Relaxed crystal structures

CaTa2O6 (R3), relaxed in r2SCAN:
{"group": "R3", "cell": {"a": 5.486, "c": 13.586}, "sites": [["Ca", "3a", 0, 0, 0.288], ["Ta", "3a", 0, 0, 0.0259], ["Ta", "3a", 0, 0, 0.5265], ["O", "9b", 0.4245, 0.0013, 0.2693], ["O", "9b", 0.5553, 0.0059, 0.7675]]}

ZnTa2O6 (R3), relaxed in PBEsol:
{"group": "R3", "cell": {"a": 5.22, "c": 13.826}, "sites": [["Zn", "3a", 0, 0, 0.288], ["Ta", "3a", 0, 0, 0.0094], ["Ta", "3a", 0, 0, 0.5086], ["O", "9b", 0.367, 0.0001, 0.2513], ["O", "9b", 0.5902, 0.0096, 0.7487]]}

MgTa2O6 (R3), relaxed in r2SCAN:
{"group": "R3", "cell": {"a": 5.212, "c": 13.872}, "sites": [["Mg", "3a", 0, 0, 0.293], ["Ta", "3a", 0, 0, 0.0003], ["Ta", "3a", 0, 0, 0.5036], ["O", "9b", 0.3642, -0.0001, 0.2406], ["O", "9b", 0.5928, 0.0151, 0.7358]]}

CuTa2O6 (P1), relaxed in r2SCAN:
{"group": "P1", "cell": {"a": 5.53, "b": 5.611, "c": 5.421, "alpha": 56.4, "beta": 56.11, "gamma": 56.52}, "sites": [["Cu", "1a", 0.288, 0.271, 0.328], ["Ta", "1a", -0.0047, -0.0277, 0.0326], ["Ta", "1a", 0.5036, 0.4838, 0.5236], ["O", "1a", 0.6365, 0.8271, 0.2591], ["O", "1a", 0.2493, 0.5812, 0.9077], ["O", "1a", 0.8838, 0.2168, 0.6157], ["O", "1a", 0.3171, 0.1506, 0.7385], ["O", "1a", 0.6935, 0.3144, 0.1746], ["O", "1a", 0.1501, 0.7485, 0.3578]]}
